Relaxed surfaces of Pt (Im-3m)

Miller indices refer to the conventional cell with roughly a = 3.1 Å. A slab's termination, or an adsorbate's site, needn't be the most stable one. Unless it was free, the lattice is the bulk crystal's, which may come from another functional.

A (211) slab (Pt12), relaxed in r2SCAN with the first 4 atoms held:
12
Lattice="2.7193 0 0 0 4.4406 0 0 0 28.3207" pbc="T T F"
Pt 0.906 0 12.238
Pt 1.813 2.22 13.519
Pt 0 0 14.801
Pt 0.906 2.22 16.083
Pt 0.658 0 7.442
Pt 2.02 2.22 8
Pt 2.054 0 9.797
Pt 0.159 2.22 10.981
Pt 1.654 0 17.34
Pt 2.478 2.22 18.523
Pt 2.512 0 20.32
Pt 1.154 2.22 20.879

A (321) slab (Pt19), relaxed in r2SCAN with the first 7 atoms held:
19
Lattice="2.7193 0 0 -0.9064 6.7831 0 0 0 29.3254" pbc="T T F"
Pt 0 5.814 12.145
Pt 0.906 3.392 12.984
Pt 1.813 0.969 13.824
Pt 1.813 5.33 14.663
Pt 0 2.907 15.502
Pt 0.906 0.485 16.341
Pt 0.906 4.845 17.18
Pt -0.253 6.511 7.502
Pt 0.907 4.187 7.964
Pt 2.131 1.906 8.414
Pt 1.226 6.241 9.824
Pt 2.106 3.761 10.455
Pt 0.173 1.455 11.339
Pt 1.64 2.421 17.986
Pt 2.426 0.115 18.87
Pt -0.32 4.418 19.501
Pt 2.402 1.97 20.911
Pt -0.001 6.472 21.361
Pt 1.159 4.148 21.823

A (431) slab (Pt50), relaxed in r2SCAN with the first 24 atoms held:
50
Lattice="2.7193 0 0 -0.9064 18.4876 0 0 0 29.6149" pbc="T T F"
Pt 0 1.067 11.421
Pt 0.906 10.31 11.421
Pt 1.813 7.822 12.036
Pt 0 17.065 12.036
Pt 0 5.333 12.652
Pt 0.906 14.577 12.652
Pt 0.906 2.844 13.268
Pt 1.813 12.088 13.268
Pt 1.813 0.356 13.884
Pt 0 9.599 13.884
Pt 0.906 7.111 14.5
Pt 1.813 16.354 14.5
Pt 1.813 4.622 15.115
Pt 0 13.866 15.115
Pt 0 2.133 15.731
Pt 0.906 11.377 15.731
Pt 1.813 8.888 16.347
Pt 0 18.132 16.347
Pt 0 6.4 16.963
Pt 0.906 15.643 16.963
Pt 0.906 3.911 17.579
Pt 1.813 13.155 17.579
Pt 1.813 1.422 18.194
Pt 0 10.666 18.194
Pt -0.192 18.204 7.487
Pt 1.052 15.826 7.789
Pt 2.252 6.524 8.08
Pt 0.789 4.154 8.307
Pt 0.944 13.235 8.44
Pt 2.112 1.833 8.521
Pt -0.464 10.929 8.913
Pt 0.885 8.609 9.228
Pt 1.26 17.68 9.75
Pt -0.545 15.151 10.174
Pt 1.084 5.976 10.352
Pt 2.024 3.469 10.759
Pt 0.055 12.727 10.898
Pt 0.852 8.249 18.717
Pt 1.601 17.507 18.856
Pt -0.177 15 19.263
Pt 1.451 5.825 19.441
Pt 2.366 3.296 19.865
Pt 0.022 12.367 20.387
Pt 1.37 10.047 20.702
Pt 2.421 0.655 21.093
Pt -0.038 7.741 21.175
Pt 0.117 16.822 21.308
Pt 1.374 14.452 21.534
Pt -0.146 5.15 21.826
Pt 1.098 2.772 22.127

A (321) slab (Pt38), relaxed in r2SCAN with the first 16 atoms held:
38
Lattice="2.7193 0 0 0.9064 13.5662 0 0 0 30.1646" pbc="T T F"
Pt 2.719 5.814 12.145
Pt 1.813 12.597 12.145
Pt 0.906 3.392 12.984
Pt 2.719 10.175 12.984
Pt 1.813 0.969 13.824
Pt 0.906 7.752 13.824
Pt 1.813 5.33 14.663
Pt 0.906 12.113 14.663
Pt 2.719 2.907 15.502
Pt 1.813 9.69 15.502
Pt 0.906 0.485 16.341
Pt 2.719 7.268 16.341
Pt 0.906 4.845 17.18
Pt 2.719 11.628 17.18
Pt 1.813 2.423 18.019
Pt 0.906 9.206 18.019
Pt 1.613 13.291 7.485
Pt 2.335 10.83 8.15
Pt 2.088 1.891 8.272
Pt 0.762 4.174 8.281
Pt 0.884 8.57 8.731
Pt 2.194 6.307 9.242
Pt 3.052 13.013 9.797
Pt 2.104 3.803 10.575
Pt 1.129 10.547 10.58
Pt 0.177 1.437 11.332
Pt 2.009 8.146 11.273
Pt 2.542 0.017 18.832
Pt 1.617 6.873 18.891
Pt 2.497 4.473 19.584
Pt 1.521 11.217 19.589
Pt 0.574 2.007 20.367
Pt 1.432 8.712 20.922
Pt 2.741 6.45 21.434
Pt 2.863 10.845 21.884
Pt 1.537 13.129 21.893
Pt 1.291 4.19 22.014
Pt 2.013 1.729 22.68

A (431) slab (Pt25), relaxed in r2SCAN with the first 11 atoms held:
25
Lattice="2.7193 0 0 0.9064 9.2438 0 0 0 28.9991" pbc="T T F"
Pt 2.719 1.067 11.421
Pt 1.813 7.822 12.036
Pt 2.719 5.333 12.652
Pt 0.906 2.844 13.268
Pt 1.813 0.356 13.884
Pt 0.906 7.111 14.5
Pt 1.813 4.622 15.115
Pt 2.719 2.133 15.731
Pt 1.813 8.888 16.347
Pt 2.719 6.4 16.963
Pt 0.906 3.911 17.579
Pt 1.744 8.993 7.492
Pt 2.289 6.415 7.89
Pt 0.875 4.115 8.281
Pt 2.209 1.818 8.561
Pt 3.091 8.4 9.725
Pt 1.162 5.896 10.302
Pt 2.129 3.469 10.756
Pt 1.497 1.509 18.243
Pt 3.37 8.325 18.698
Pt 1.441 5.821 19.274
Pt 1.417 3.16 20.438
Pt 2.75 0.863 20.718
Pt 2.244 7.806 21.109
Pt 2.788 5.228 21.507

A (211) slab (Pt24), relaxed in r2SCAN with the first 10 atoms held:
24
Lattice="2.7193 0 0 0 8.8811 0 0 0 29.6026" pbc="T T F"
Pt 0.906 0 12.238
Pt 0.906 4.441 12.238
Pt 1.813 2.22 13.519
Pt 1.813 6.661 13.519
Pt 0 0 14.801
Pt 0 4.441 14.801
Pt 0.906 2.22 16.083
Pt 0.906 6.661 16.083
Pt 1.813 0 17.365
Pt 1.813 4.441 17.365
Pt 0.364 0 7.532
Pt 1.635 2.242 8.388
Pt 1.635 6.639 8.388
Pt 0.26 4.441 9.187
Pt 2.078 0 9.916
Pt 0.193 2.318 10.932
Pt 0.193 6.564 10.932
Pt 2.526 2.123 18.671
Pt 2.526 6.758 18.671
Pt 0.641 4.441 19.687
Pt 2.459 0 20.416
Pt 1.084 2.199 21.214
Pt 1.084 6.682 21.214
Pt 2.355 4.441 22.07
